Relaxed structures from a DFT study of interstitial H in amorphous Ga-Zn oxide (Ga:Zn = 1:1)

They can include metastable forms and reference structures, such as a clean host or a free molecule. Learned potentials proposed many of the starting structures, and made any amorphous part.

A periodic cell (Ga36HO90Zn36, charge +1), relaxed in r2SCAN:
163
Lattice="12.6973 0 0 0 12.6973 0 0 0 12.6973" pbc="T T T"
Zn 7.113 7.243 0.086
O 5.55 0.97 0.221
O 0.47 7.208 0.254
O 8.347 1.322 0.459
Zn 6.585 2.551 0.528
Zn 3.718 1.071 0.772
O 7.296 11.304 0.864
O 2.996 11.963 0.915
H 8.902 1.956 0.955
Ga 0.596 5.473 0.974
Zn 12.089 8.761 1.222
O 7.958 8.502 1.339
O 10.355 12.356 1.432
O 5.889 6.25 1.504
Ga 11.344 1.373 1.638
Zn 10.094 4.636 1.562
Zn 1.276 11.729 1.7
O 3.159 8.191 1.785
Ga 8.514 12.414 1.772
O 0.467 1.487 1.988
O 1.901 4.731 2.117
O 11.843 5.334 2.132
Ga 6.962 9.839 2.094
O 0.627 9.943 2.123
O 7.066 3.406 2.176
Zn 1.86 2.827 2.252
O 10.279 2.788 2.311
O 8.718 5.821 2.321
O 10.801 7.989 2.497
O 3.419 1.784 2.574
Ga 6.971 5.199 2.578
Zn 4.73 7.422 2.636
Ga 9.011 7.639 2.595
Ga 1.863 8.834 2.879
O 7.837 0.709 3.14
O 5.649 9.1 3.135
O 0.91 7.264 3.329
O 8.093 10.734 3.252
Ga 11.803 6.702 3.354
O 4.868 11.875 3.526
Ga 2.051 5.787 3.618
Ga 7.374 2.4 3.669
Ga 3.595 0.466 3.839
O 11.232 0.829 3.828
O 1.849 12.3 3.756
Zn 0.468 1.004 3.925
Zn 6.669 12.129 3.986
Ga 10.38 2.484 4.144
O 3.712 6.374 4.068
O 6.46 5.285 4.32
Zn 4.462 10.126 4.31
O 8.421 8.031 4.357
O 2.533 9.64 4.413
O 8.739 2.948 4.787
O 6.037 2.261 4.913
Zn 10.723 11.957 4.891
Ga 8.246 9.878 4.99
Ga 1.474 10.993 5.027
O 1.459 2.109 5.123
O 1.123 5.156 5.057
O 11.269 6.516 5.063
Zn 7.238 6.663 5.393
O 10.01 10.175 5.411
O 12.415 10.992 5.371
O 11.464 3.304 5.459
Zn 5.662 4.038 5.559
O 3.857 0.594 5.691
O 7.276 11.418 5.665
Ga 0.613 3.578 5.78
Zn 9.804 7.521 5.828
Ga 3.904 6.467 5.906
O 9.752 0.437 6.144
Zn 0.397 6.701 6.151
O 5.527 7.3 6.228
Zn 5.569 0.933 6.298
O 4.581 10.028 6.348
Zn 10.532 4.901 6.42
O 8.808 5.941 6.428
Ga 11.485 9.744 6.513
Zn 2.253 1.133 6.613
Zn 8.031 2.752 6.635
O 2.373 7.131 6.625
O 7.655 8.969 6.724
O 4.194 4.777 6.751
O 1.86 11.666 6.85
Zn 10.944 1.734 6.88
Ga 8.29 12.354 6.882
O 12.685 8.444 7.038
Ga 5.839 8.899 7.085
O 6.746 4.039 7.349
O 7.121 1.055 7.421
O 12.586 1.018 7.549
O 9.771 3.173 7.503
Ga 3.397 10.769 7.538
O 0.946 3.687 7.586
O 11.819 5.906 7.609
O 10.176 8.404 7.594
O 11.383 10.983 7.889
Ga 0.219 11.952 7.879
Zn 8.077 5.522 8.115
Ga 5.373 4.953 8.245
Ga 8.741 9.414 8.193
Zn 2.775 3.666 8.321
Ga 2.394 7.747 8.325
O 8.475 11.245 8.297
O 2.626 1.632 8.464
Ga 11.705 7.614 8.534
O 2.555 9.547 8.617
O 4.443 11.855 8.603
Zn 0.452 2.25 8.935
O 6.466 6.286 8.857
O 5.914 9.111 8.955
Zn 0.021 5.023 9.072
O 3.879 6.942 9.145
Ga 9.68 3.229 9.326
Zn 6.996 1.133 9.434
Ga 3.695 0.572 9.528
O 4.291 4.167 9.52
O 1.157 6.925 9.462
O 8.878 4.819 9.708
O 0.44 11.648 9.732
Ga 5.51 7.505 9.849
Zn 11.155 10.578 9.787
Zn 5.579 10.797 9.828
O 11.471 3.368 9.882
O 12.199 8.947 9.916
O 5.187 1.561 9.995
O 8.753 1.788 9.976
O 1.646 4.273 10.002
O 9.18 9.476 10.023
Zn 1.277 9.826 10.067
O 11.257 6.478 10.193
Zn 8.607 11.338 10.259
Zn 2.773 5.864 10.361
O 6.953 12.152 10.599
O 0.715 1.788 10.824
O 2.782 12.419 10.924
Ga 4.764 3.06 10.972
Ga 9.758 5.749 11.017
Zn 0.006 7.426 11.107
O 10.285 11.935 11.08
Ga 0.946 0.022 11.168
Zn 9.566 1.072 11.532
Ga 1.735 3.21 11.483
O 5.605 7.301 11.629
Zn 9.626 8.67 11.725
O 2.262 9.489 11.703
O 5.032 10.753 11.733
Ga 11.571 3.319 11.757
O 8.802 7.014 11.874
O 3.304 2.579 12.077
O 5.852 3.959 12.098
Ga 3.259 10.963 12.12
O 3.003 5.983 12.242
O 10.265 4.509 12.303
Ga 6.165 12.097 12.309
O 11.098 1.736 12.503
O 0.431 3.999 12.538
Zn 4.873 5.627 12.561
Zn 2.567 7.823 12.692
O 10.929 9.634 12.66
Ga 11.125 11.439 12.678
O 0.184 11.985 12.666

A periodic cell (Ga36HO90Zn36, charge +1), relaxed in HSE06:
163
Lattice="12.6973 0 0 0 12.6973 0 0 0 12.6973" pbc="T T T"
Zn 2.564 7.826 0.011
Zn 7.129 7.244 0.083
O 5.561 0.963 0.219
O 0.466 7.201 0.252
O 8.354 1.335 0.457
Zn 6.585 2.557 0.524
Zn 3.735 1.064 0.782
O 7.296 11.308 0.871
O 2.998 11.959 0.907
H 8.907 1.963 0.954
Ga 0.59 5.474 0.979
Zn 12.074 8.76 1.227
O 7.958 8.501 1.348
O 10.35 12.373 1.422
O 5.894 6.249 1.502
Ga 11.344 1.39 1.639
Zn 10.094 4.642 1.567
Zn 1.289 11.693 1.692
O 3.145 8.186 1.801
Ga 8.511 12.433 1.752
O 0.455 1.532 1.998
O 1.894 4.745 2.123
O 11.842 5.342 2.135
Ga 6.968 9.838 2.097
O 0.627 9.926 2.129
O 7.058 3.407 2.181
Zn 1.873 2.84 2.259
O 10.276 2.793 2.316
O 8.712 5.826 2.318
O 10.796 7.98 2.505
O 3.419 1.78 2.579
Ga 6.97 5.199 2.574
Zn 4.728 7.421 2.631
Ga 9.008 7.64 2.602
Ga 1.856 8.823 2.897
O 7.828 0.708 3.124
O 5.639 9.109 3.116
O 8.09 10.724 3.258
Ga 11.801 6.701 3.361
O 0.904 7.261 3.352
O 4.865 11.884 3.545
Ga 2.047 5.786 3.628
Ga 7.375 2.394 3.664
Ga 3.592 0.468 3.846
O 11.23 0.831 3.825
O 1.847 12.301 3.758
Zn 0.468 1.008 3.914
Zn 6.679 12.116 3.972
Ga 10.381 2.479 4.143
O 3.706 6.371 4.073
O 6.464 5.294 4.312
Zn 4.459 10.128 4.308
O 8.421 8.034 4.361
O 2.527 9.649 4.414
O 8.739 2.929 4.782
O 6.044 2.266 4.909
Zn 10.727 11.953 4.892
Ga 8.254 9.88 4.992
Ga 1.472 11 5.027
O 1.44 2.105 5.136
O 1.119 5.144 5.057
O 11.264 6.513 5.062
Zn 7.238 6.664 5.394
O 10.016 10.163 5.417
O 12.416 10.98 5.356
O 11.458 3.299 5.461
Zn 5.663 4.046 5.544
O 3.854 0.613 5.689
O 7.286 11.42 5.658
Ga 0.605 3.575 5.788
Zn 9.801 7.519 5.834
Ga 3.91 6.473 5.905
O 9.753 0.432 6.14
Zn 0.397 6.698 6.15
O 5.526 7.314 6.222
Zn 5.568 0.951 6.292
Zn 10.531 4.905 6.419
O 8.804 5.943 6.437
O 4.582 10.03 6.355
Ga 11.498 9.747 6.51
Zn 2.252 1.13 6.614
Zn 8.034 2.75 6.633
O 2.379 7.125 6.627
O 4.206 4.786 6.736
O 7.657 8.983 6.732
Zn 10.938 1.731 6.878
O 1.854 11.66 6.852
Ga 8.289 12.358 6.873
O 12.681 8.439 7.034
Ga 5.842 8.903 7.086
O 6.744 4.03 7.342
O 7.122 1.049 7.421
O 9.768 3.169 7.513
Ga 3.391 10.758 7.54
O 12.571 1.012 7.573
O 0.939 3.681 7.591
O 11.82 5.911 7.608
O 10.183 8.407 7.595
O 11.404 10.976 7.887
Ga 0.227 11.956 7.894
Zn 8.064 5.51 8.12
Ga 5.368 4.936 8.232
Ga 8.762 9.43 8.178
Zn 2.764 3.644 8.342
Ga 2.395 7.736 8.324
O 8.498 11.255 8.283
O 2.628 1.619 8.466
Ga 11.708 7.616 8.528
O 2.542 9.535 8.604
O 4.423 11.838 8.617
O 6.449 6.273 8.843
Zn 0.434 2.252 8.946
O 5.9 9.101 8.953
Zn 0.023 5.027 9.07
O 3.872 6.942 9.153
Ga 9.677 3.231 9.331
Zn 6.994 1.132 9.437
Ga 3.691 0.564 9.532
O 4.295 4.15 9.506
O 1.159 6.918 9.46
O 8.884 4.821 9.711
O 0.442 11.643 9.741
Ga 5.508 7.493 9.839
Zn 11.164 10.573 9.782
Zn 5.574 10.786 9.831
O 11.465 3.367 9.893
O 12.203 8.938 9.916
O 5.179 1.553 9.997
O 8.75 1.797 9.986
O 1.648 4.264 10.006
O 9.19 9.494 10.008
Zn 1.282 9.819 10.066
O 11.256 6.475 10.186
Zn 8.619 11.356 10.239
Zn 2.766 5.864 10.364
O 6.955 12.141 10.598
O 0.717 1.78 10.829
O 2.776 12.415 10.924
Ga 4.755 3.053 10.966
Ga 9.76 5.753 11.015
Zn 0.005 7.41 11.101
O 10.288 11.94 11.085
Ga 0.945 0.018 11.173
Zn 9.579 1.08 11.534
Ga 1.729 3.202 11.483
O 5.633 7.292 11.613
Zn 9.633 8.685 11.702
O 2.269 9.493 11.704
O 5.032 10.757 11.736
Ga 11.57 3.337 11.763
O 8.82 7.027 11.868
O 3.298 2.577 12.071
O 5.843 3.949 12.086
Ga 3.263 10.964 12.115
O 3.019 5.998 12.236
O 10.27 4.524 12.304
Ga 6.171 12.091 12.306
O 11.1 1.756 12.508
O 0.434 4.013 12.528
Zn 4.888 5.633 12.552
O 10.927 9.646 12.664
Ga 11.124 11.447 12.682
O 0.179 11.995 12.673

A periodic cell (Ga36HO90Zn36, charge -1), relaxed in r2SCAN:
163
Lattice="12.6973 0 0 0 12.6973 0 0 0 12.6973" pbc="T T T"
O 8.069 1.028 0.03
O 5.473 1.035 0.149
Zn 7.141 7.234 0.086
O 0.638 7.127 0.163
O 10.698 9.908 0.325
Zn 6.747 2.497 0.404
Zn 3.72 1.082 0.799
Ga 0.54 5.495 0.94
O 7.279 11.314 0.925
O 2.977 11.98 0.932
O 7.894 8.508 1.341
O 10.356 12.57 1.327
Zn 10.019 4.702 1.509
O 5.831 6.24 1.506
Ga 8.495 12.663 1.481
Ga 11.357 1.514 1.592
Zn 1.234 11.892 1.682
O 3.007 8.22 1.773
O 0.527 1.515 1.894
O 7.079 3.358 2.11
O 1.817 4.779 2.132
O 11.752 5.474 2.053
Ga 6.887 9.857 2.091
Zn 1.915 2.883 2.209
Zn 11.253 9.843 2.239
O 10.357 2.939 2.295
O 8.61 5.809 2.298
O 0.473 10.21 2.336
O 3.447 1.831 2.595
Ga 6.875 5.132 2.559
Zn 4.607 7.429 2.576
Ga 8.809 7.615 2.687
O 10.577 8.084 2.692
Ga 1.694 8.924 2.8
O 5.477 9.119 2.998
O 7.916 0.66 3.058
Ga 11.708 6.787 3.323
H 10.446 10.88 3.297
O 0.799 7.362 3.369
O 7.957 10.502 3.425
Ga 7.381 2.336 3.596
Ga 1.951 5.884 3.601
O 4.928 11.917 3.588
O 11.334 0.997 3.741
O 1.912 12.419 3.797
Ga 3.696 0.544 3.894
Zn 0.552 1.135 3.872
Zn 6.791 12.055 3.964
Ga 10.415 2.593 4.093
O 3.634 6.397 4.057
Zn 4.392 10.149 4.243
O 6.345 5.132 4.301
O 2.467 9.682 4.346
O 8.141 7.885 4.402
Zn 10.72 11.969 4.46
O 5.962 2.122 4.729
O 8.732 2.875 4.752
Ga 1.435 11.057 4.942
O 11.209 6.454 5.041
O 1.516 2.185 5.133
O 1.095 5.209 5.061
Ga 8.133 9.726 5.118
O 12.354 10.998 5.263
O 11.487 3.322 5.448
Zn 7.119 6.482 5.422
Zn 5.487 3.856 5.483
O 9.892 9.487 5.75
O 7.292 11.397 5.726
O 3.918 0.636 5.757
Ga 0.625 3.625 5.79
Zn 9.746 7.5 5.828
Ga 3.8 6.441 5.906
O 9.899 0.209 5.993
Zn 0.288 6.695 6.182
O 5.434 7.253 6.228
Zn 5.693 0.897 6.27
O 4.511 9.995 6.323
Zn 10.515 4.886 6.397
O 8.75 5.847 6.384
Ga 11.53 9.845 6.446
Zn 2.283 1.164 6.608
Zn 8.066 2.864 6.62
O 2.276 7.167 6.619
Zn 10.929 1.645 6.756
O 4.115 4.764 6.757
O 7.544 8.938 6.833
O 1.819 11.69 6.795
Ga 8.407 12.298 6.852
O 12.364 8.372 7.1
Ga 5.734 8.854 7.096
O 6.514 3.751 7.205
O 7.269 1.023 7.365
O 9.817 3.12 7.442
O 12.574 1.042 7.542
Ga 3.348 10.781 7.504
O 0.985 3.724 7.581
O 11.775 5.854 7.635
O 11.427 10.976 7.887
Ga 0.238 11.992 7.901
O 9.686 7.818 8.139
Ga 5.483 4.897 8.17
Zn 8.409 6.181 8.246
Zn 2.847 3.704 8.281
Ga 2.382 7.754 8.331
Ga 8.649 9.343 8.336
O 8.627 11.196 8.279
O 2.64 1.66 8.456
Ga 11.51 7.539 8.625
O 2.451 9.567 8.551
O 4.404 11.827 8.597
O 6.533 6.291 8.743
Zn 0.449 2.303 8.902
O 5.895 9.114 8.971
Zn 0.095 5.071 9.081
O 3.908 6.982 9.09
Ga 9.696 3.339 9.25
Zn 7.031 1.191 9.36
Ga 3.721 0.59 9.501
O 4.372 4.22 9.508
O 1.203 6.93 9.492
O 8.951 4.959 9.643
O 0.509 11.662 9.713
O 11.488 3.41 9.832
Ga 5.548 7.465 9.798
Zn 11.108 10.561 9.771
O 5.21 1.596 9.922
O 8.756 1.916 9.904
Zn 5.563 10.804 9.856
O 1.708 4.289 9.977
O 12.154 8.949 9.967
Zn 1.263 9.824 10.096
O 11.355 6.414 10.243
O 9.155 9.582 10.193
Zn 8.65 11.469 10.243
Zn 2.844 5.873 10.337
O 6.939 12.179 10.476
O 0.747 1.821 10.78
O 10.375 12.057 10.949
O 2.835 12.479 10.938
Ga 4.8 3.064 10.957
Ga 9.79 5.824 11.035
Ga 0.997 0.062 11.128
Zn 0.03 7.464 11.144
Zn 9.534 1.219 11.5
Ga 1.756 3.239 11.463
O 5.709 7.24 11.561
Ga 11.573 3.384 11.698
O 2.358 9.522 11.662
O 5.106 10.856 11.766
O 8.873 7.1 11.907
O 5.961 3.941 12.034
Zn 9.569 8.84 11.983
O 3.328 2.646 12.079
Ga 3.325 11.009 12.13
O 3.14 5.986 12.195
O 10.243 4.535 12.27
Ga 6.311 12.242 12.273
O 11.107 1.811 12.443
O 0.431 4.001 12.518
Zn 4.965 5.578 12.505
Ga 11.122 11.617 12.59
O 0.211 12.024 12.604
Zn 2.547 7.796 12.652

A periodic cell (Ga36HO90Zn36, charge -1), relaxed in HSE06:
163
Lattice="12.6973 0 0 0 12.6973 0 0 0 12.6973" pbc="T T T"
O 8.061 1.018 0.028
O 5.477 1.024 0.148
Zn 7.161 7.244 0.077
O 0.641 7.117 0.155
O 10.701 9.921 0.315
Zn 6.737 2.495 0.408
Zn 3.731 1.073 0.807
Ga 0.543 5.496 0.943
O 7.276 11.312 0.932
O 2.98 11.973 0.919
O 10.351 12.588 1.324
O 7.886 8.5 1.357
Zn 10.024 4.708 1.516
O 5.835 6.237 1.505
Ga 8.491 12.664 1.478
Ga 11.356 1.533 1.595
Zn 1.249 11.829 1.664
O 2.998 8.214 1.792
O 0.514 1.569 1.903
O 7.076 3.359 2.115
O 1.818 4.793 2.135
O 11.759 5.484 2.053
Ga 6.886 9.851 2.095
Zn 1.927 2.897 2.206
Zn 11.248 9.83 2.229
O 10.359 2.949 2.307
O 8.606 5.814 2.299
O 0.474 10.181 2.335
O 3.442 1.824 2.598
Ga 6.877 5.132 2.554
Zn 4.607 7.424 2.578
Ga 8.808 7.614 2.693
O 10.575 8.076 2.701
Ga 1.692 8.908 2.825
O 7.905 0.662 3.046
O 5.47 9.123 2.99
Ga 11.709 6.785 3.328
H 10.427 10.875 3.296
O 0.797 7.354 3.39
O 7.947 10.493 3.43
Ga 7.385 2.335 3.594
Ga 1.949 5.879 3.613
O 4.921 11.919 3.597
O 11.332 1.001 3.74
O 1.905 12.412 3.795
Ga 3.687 0.539 3.895
Zn 0.555 1.136 3.853
Zn 6.79 12.051 3.951
Ga 10.415 2.59 4.098
O 3.628 6.39 4.066
Zn 4.389 10.149 4.242
O 6.349 5.148 4.291
O 8.155 7.893 4.41
O 2.46 9.687 4.355
Zn 10.726 11.978 4.459
O 5.971 2.132 4.728
O 8.734 2.863 4.749
Ga 1.431 11.061 4.947
O 11.207 6.457 5.04
O 1.494 2.177 5.143
O 1.088 5.195 5.061
Ga 8.134 9.733 5.123
O 12.352 10.979 5.25
Zn 7.12 6.492 5.42
O 11.479 3.319 5.455
Zn 5.494 3.871 5.469
O 3.916 0.65 5.748
O 7.3 11.407 5.715
Ga 0.616 3.619 5.796
Zn 9.748 7.499 5.829
O 9.878 9.498 5.796
Ga 3.805 6.442 5.91
O 9.897 0.217 5.994
Zn 0.287 6.692 6.181
O 5.431 7.262 6.228
Zn 5.692 0.917 6.263
O 4.51 9.997 6.33
Zn 10.512 4.889 6.4
O 8.747 5.849 6.39
Ga 11.537 9.845 6.446
Zn 2.286 1.164 6.605
Zn 8.067 2.864 6.619
O 2.28 7.159 6.622
Zn 10.926 1.647 6.768
O 4.12 4.769 6.753
O 7.535 8.955 6.838
O 1.814 11.683 6.799
Ga 8.404 12.31 6.84
O 12.355 8.369 7.097
Ga 5.73 8.855 7.101
O 6.508 3.747 7.195
O 7.265 1.02 7.369
O 9.811 3.121 7.455
Ga 3.342 10.769 7.508
O 12.562 1.037 7.566
O 0.982 3.719 7.583
O 11.778 5.856 7.633
O 11.449 10.972 7.885
Ga 0.245 11.997 7.913
O 9.691 7.814 8.137
Ga 5.479 4.885 8.163
Zn 2.845 3.696 8.287
Zn 8.402 6.182 8.251
Ga 2.384 7.741 8.331
Ga 8.696 9.361 8.289
O 8.644 11.206 8.258
O 2.644 1.652 8.454
O 2.442 9.552 8.541
Ga 11.513 7.536 8.622
O 4.383 11.816 8.606
O 6.521 6.282 8.734
Zn 0.447 2.305 8.909
O 5.854 9.104 8.969
Zn 0.094 5.069 9.078
O 3.9 6.972 9.095
Ga 9.693 3.344 9.259
Zn 7.031 1.19 9.366
Ga 3.717 0.586 9.502
O 4.377 4.204 9.499
O 1.204 6.921 9.489
O 8.955 4.965 9.65
O 0.511 11.659 9.722
O 11.481 3.415 9.844
Ga 5.542 7.453 9.789
Zn 11.126 10.565 9.769
O 5.203 1.588 9.927
O 8.751 1.929 9.917
Zn 5.564 10.8 9.854
O 1.71 4.278 9.976
O 12.161 8.943 9.968
Zn 1.27 9.818 10.093
O 11.352 6.415 10.236
O 9.185 9.596 10.156
Zn 8.661 11.473 10.215
Zn 2.835 5.868 10.342
O 6.948 12.168 10.477
O 0.746 1.813 10.784
O 2.83 12.476 10.935
Ga 4.791 3.058 10.955
Ga 9.794 5.829 11.035
O 10.374 12.062 10.957
Ga 0.998 0.059 11.133
Zn 0.033 7.449 11.135
Zn 9.533 1.223 11.508
Ga 1.749 3.231 11.46
O 5.739 7.23 11.545
Ga 11.57 3.399 11.705
O 2.363 9.528 11.663
O 5.11 10.86 11.764
O 8.896 7.118 11.901
Zn 9.599 8.854 11.938
O 5.949 3.928 12.028
O 3.32 2.644 12.072
Ga 3.334 11.009 12.118
O 3.157 6.003 12.189
O 10.247 4.55 12.274
Ga 6.321 12.238 12.271
O 11.1 1.832 12.451
O 0.434 4.013 12.507
Zn 4.98 5.585 12.5
Ga 11.117 11.632 12.596
O 0.205 12.039 12.612
Zn 2.543 7.8 12.67

A periodic cell (Ga36O90Zn36), relaxed in r2SCAN:
162
Lattice="12.6973 0 0 0 12.6973 0 0 0 12.6973" pbc="T T T"
O 10.881 9.7 0.018
O 5.471 1.017 0.134
O 8.076 0.994 0.056
Zn 7.103 7.187 0.114
O 0.464 7.244 0.288
Zn 6.744 2.475 0.422
Zn 3.717 1.06 0.793
O 7.277 11.279 0.921
O 3.012 11.941 0.922
Ga 0.55 5.497 0.973
O 7.955 8.485 1.312
Zn 12.007 8.768 1.26
O 10.358 12.431 1.389
O 5.857 6.211 1.513
Ga 8.493 12.617 1.504
Ga 11.327 1.439 1.59
Zn 10.044 4.615 1.555
Zn 1.298 11.649 1.659
O 3.104 8.114 1.809
O 0.466 1.599 1.91
O 7.089 3.338 2.121
O 1.879 4.776 2.099
O 11.8 5.354 2.121
Ga 6.969 9.824 2.108
O 0.597 9.919 2.134
Zn 1.907 2.876 2.18
O 10.311 2.832 2.328
O 8.657 5.782 2.297
O 10.729 7.971 2.54
O 3.41 1.785 2.591
Ga 6.925 5.113 2.56
Ga 8.932 7.597 2.625
Zn 4.702 7.385 2.652
Ga 1.825 8.802 2.888
O 7.9 0.65 3.061
O 5.588 9.083 3.081
Ga 11.743 6.684 3.386
O 0.845 7.269 3.383
O 8.092 10.538 3.38
Ga 7.362 2.317 3.611
Ga 2 5.799 3.625
O 4.93 11.875 3.568
O 1.868 12.32 3.72
O 11.307 0.876 3.784
Zn 0.553 1.093 3.808
Ga 3.665 0.477 3.857
Zn 6.793 12.031 3.939
Ga 10.389 2.494 4.127
O 3.659 6.361 4.103
O 6.37 5.142 4.295
O 8.248 7.883 4.346
Zn 4.453 10.12 4.288
O 2.507 9.65 4.398
O 5.933 2.129 4.743
O 8.713 2.828 4.779
Zn 10.854 12.034 4.829
Ga 1.449 11.025 4.962
O 1.475 2.095 5.137
O 1.093 5.134 5.059
O 11.216 6.439 5.091
Ga 8.176 9.721 5.067
O 12.338 10.847 5.141
Zn 7.159 6.504 5.386
O 11.464 3.266 5.461
Zn 5.526 3.88 5.501
O 3.871 0.54 5.724
O 9.947 9.558 5.661
O 7.295 11.361 5.689
Ga 0.607 3.552 5.787
Zn 9.751 7.516 5.848
Ga 3.818 6.414 5.95
O 9.837 0.278 6.127
Zn 0.316 6.617 6.219
O 5.458 7.226 6.231
Zn 5.631 0.89 6.25
O 4.526 9.968 6.35
Zn 10.499 4.866 6.406
O 8.752 5.848 6.381
Ga 11.567 9.762 6.457
Zn 2.277 1.133 6.613
Zn 8.05 2.816 6.64
O 2.28 7.115 6.66
O 4.123 4.738 6.798
O 7.571 8.906 6.77
O 1.78 11.634 6.799
Zn 10.931 1.694 6.869
Ga 8.324 12.278 6.88
O 12.402 8.31 7.112
Ga 5.765 8.823 7.091
O 6.529 3.753 7.231
O 7.19 0.999 7.373
O 9.79 3.146 7.47
Ga 3.345 10.752 7.513
O 12.567 1.007 7.587
O 0.979 3.677 7.575
O 11.776 5.815 7.667
O 11.446 10.933 7.865
Ga 0.236 11.969 7.967
O 9.7 7.822 8.081
Ga 5.495 4.88 8.21
Zn 8.409 6.138 8.243
Zn 2.854 3.692 8.261
Ga 8.598 9.308 8.327
O 8.589 11.162 8.276
Ga 2.383 7.732 8.363
O 2.634 1.631 8.456
Ga 11.499 7.502 8.634
O 2.449 9.549 8.572
O 4.393 11.808 8.601
O 6.545 6.276 8.779
Zn 0.494 2.272 8.932
O 5.987 9.091 8.965
Zn 0.078 5.014 9.106
O 3.926 6.99 9.107
Ga 9.686 3.314 9.283
Zn 7.009 1.184 9.375
Ga 3.711 0.568 9.515
O 4.363 4.22 9.545
O 1.23 6.892 9.546
O 8.943 4.933 9.658
Ga 5.567 7.458 9.825
Zn 11.101 10.513 9.787
Zn 5.596 10.792 9.83
O 0.47 11.633 9.774
O 5.188 1.588 9.936
O 8.756 1.869 9.905
O 11.48 3.379 9.859
O 12.165 8.907 9.928
O 1.711 4.244 9.963
Zn 1.254 9.799 10.109
O 9.116 9.545 10.153
Zn 8.65 11.447 10.233
Zn 2.881 5.822 10.328
O 11.34 6.396 10.279
O 6.945 12.171 10.477
O 0.735 1.799 10.827
O 2.811 12.451 10.939
Ga 4.789 3.045 10.989
O 10.36 11.985 11.006
Ga 9.781 5.765 11.065
Zn 0.065 7.421 11.124
Ga 0.976 0.039 11.19
Zn 9.526 1.152 11.502
Ga 1.747 3.234 11.477
O 5.644 7.233 11.597
Ga 11.568 3.339 11.726
O 2.334 9.506 11.695
O 5.118 10.83 11.736
O 8.8 7.022 11.887
Zn 9.492 8.751 11.881
O 3.309 2.634 12.106
O 5.914 3.938 12.086
Ga 3.348 10.989 12.106
O 3.036 5.99 12.217
O 10.242 4.489 12.307
Ga 6.317 12.22 12.274
O 11.091 1.757 12.457
O 0.422 4.061 12.484
Zn 4.888 5.572 12.548
Ga 11.122 11.504 12.644
Zn 2.584 7.819 12.681
O 0.201 11.989 12.672
